Relaxed structures: In3Se4

In In3Se4, one In atom in 12 (3-fold site) was replaced by Ti or Co. All runs used one cell of 28 atoms, in which the atoms and the lattice relaxed.

Ti substituting for In (3-fold site) in In3Se4 (R-3m), 1 in 12, relaxed in r2SCAN+rVV10 (our DFT code):
{"group": "R3m", "cell": {"a": 7.986, "c": 37.971}, "sites": [["In", "3a", 0, 0, 0.0754], ["In", "3a", 0, 0, 0.5012], ["In", "9b", 0.0002, 0.5001, 0.0727], ["In", "9b", 0.1671, 0.3342, 0.8336], ["In", "9b", 0.1687, 0.3375, 0.2596], ["Se", "3a", 0, 0, 0.2094], ["Se", "3a", 0, 0, 0.3717], ["Se", "3a", 0, 0, 0.6288], ["Se", "3a", 0, 0, 0.7911], ["Se", "9b", 0.0055, 0.5028, 0.7902], ["Se", "9b", 0.0236, 0.5118, 0.625], ["Se", "9b", 0.1679, 0.3358, 0.7058], ["Se", "9b", 0.1778, 0.3555, 0.5455], ["Ti", "3a", 0, 0, 0.9251]]}

Ti substituting for In (3-fold site) in In3Se4 (R-3m), 1 in 12, relaxed in rVV10 (our DFT code):
{"group": "R3m", "cell": {"a": 8.174, "c": 38.088}, "sites": [["In", "3a", 0, 0, 0.4263], ["In", "3a", 0, 0, 0.9985], ["In", "9b", 0.0006, 0.5003, 0.9999], ["In", "9b", 0.0045, 0.5023, 0.5718], ["In", "9b", 0.167, 0.3339, 0.7627], ["Se", "3a", 0, 0, 0.1312], ["Se", "3a", 0, 0, 0.2898], ["Se", "3a", 0, 0, 0.7098], ["Se", "3a", 0, 0, 0.8683], ["Se", "9b", 0.0029, 0.5014, 0.1301], ["Se", "9b", 0.0264, 0.5132, 0.2865], ["Se", "9b", 0.1696, 0.3392, 0.0442], ["Se", "9b", 0.1807, 0.3614, 0.2059], ["Ti", "3a", 0, 0, 0.573]]}

Ti substituting for In (3-fold site) in In3Se4 (R-3m), 1 in 12, relaxed in BEEF-vdW (VASP):
{"group": "R3m", "cell": {"a": 8.176, "c": 39.996}, "sites": [["In", "3a", 0, 0, 0.0014], ["In", "3a", 0, 0, 0.5783], ["In", "9b", 0.1669, 0.3338, 0.908], ["In", "9b", 0.1671, 0.3343, 0.3335], ["In", "9b", 0.1697, 0.3395, 0.7574], ["Se", "3a", 0, 0, 0.1259], ["Se", "3a", 0, 0, 0.2925], ["Se", "3a", 0, 0, 0.7076], ["Se", "3a", 0, 0, 0.8752], ["Se", "9b", 0.0082, 0.5041, 0.2912], ["Se", "9b", 0.0267, 0.5134, 0.1212], ["Se", "9b", 0.1685, 0.337, 0.2093], ["Se", "9b", 0.181, 0.3619, 0.0448], ["Ti", "3a", 0, 0, 0.4229]]}

Co substituting for In (3-fold site) in In3Se4 (R-3m), 1 in 12, spin-polarized, relaxed in r2SCAN+rVV10 (our DFT code):
{"group": "R3m", "cell": {"a": 7.951, "c": 38.042}, "sites": [["Co", "3a", 0, 0, 0.9265], ["In", "3a", 0, 0, 0.0745], ["In", "3a", 0, 0, 0.502], ["In", "9b", 0.0011, 0.5006, 0.0729], ["In", "9b", 0.0015, 0.5007, 0.5007], ["In", "9b", 0.0018, 0.5009, 0.9286], ["Se", "3a", 0, 0, 0.2086], ["Se", "3a", 0, 0, 0.3715], ["Se", "3a", 0, 0, 0.6285], ["Se", "3a", 0, 0, 0.7906], ["Se", "9b", 0.0229, 0.5114, 0.6242], ["Se", "9b", 0.1674, 0.3348, 0.1241], ["Se", "9b", 0.1675, 0.335, 0.7058], ["Se", "9b", 0.1686, 0.3372, 0.5431]]}

Co substituting for In (3-fold site) in In3Se4 (R-3m), 1 in 12, spin-polarized, relaxed in rVV10 (our DFT code):
{"group": "R3m", "cell": {"a": 8.134, "c": 37.92}, "sites": [["Co", "3a", 0, 0, 0.9265], ["In", "3a", 0, 0, 0.073], ["In", "3a", 0, 0, 0.5034], ["In", "9b", 0.0017, 0.5009, 0.5008], ["In", "9b", 0.002, 0.501, 0.0705], ["In", "9b", 0.0028, 0.5014, 0.9316], ["Se", "3a", 0, 0, 0.2095], ["Se", "3a", 0, 0, 0.3676], ["Se", "3a", 0, 0, 0.632], ["Se", "3a", 0, 0, 0.7895], ["Se", "9b", 0.0328, 0.5164, 0.6261], ["Se", "9b", 0.1676, 0.3353, 0.123], ["Se", "9b", 0.1683, 0.3366, 0.7028], ["Se", "9b", 0.1714, 0.3429, 0.5448]]}

Co substituting for In (3-fold site) in In3Se4 (R-3m), 1 in 12, spin-polarized, relaxed in BEEF-vdW (VASP):
{"group": "R3m", "cell": {"a": 8.131, "c": 40.111}, "sites": [["Co", "3a", 0, 0, 0.0739], ["In", "3a", 0, 0, 0.498], ["In", "3a", 0, 0, 0.9233], ["In", "9b", 0.1673, 0.3346, 0.2581], ["In", "9b", 0.1673, 0.3346, 0.4067], ["In", "9b", 0.1674, 0.3349, 0.8326], ["Se", "3a", 0, 0, 0.208], ["Se", "3a", 0, 0, 0.3747], ["Se", "3a", 0, 0, 0.6249], ["Se", "3a", 0, 0, 0.793], ["Se", "9b", 0.0011, 0.5006, 0.624], ["Se", "9b", 0.0014, 0.5007, 0.2082], ["Se", "9b", 0.0014, 0.5007, 0.7922], ["Se", "9b", 0.1791, 0.3581, 0.7127]]}
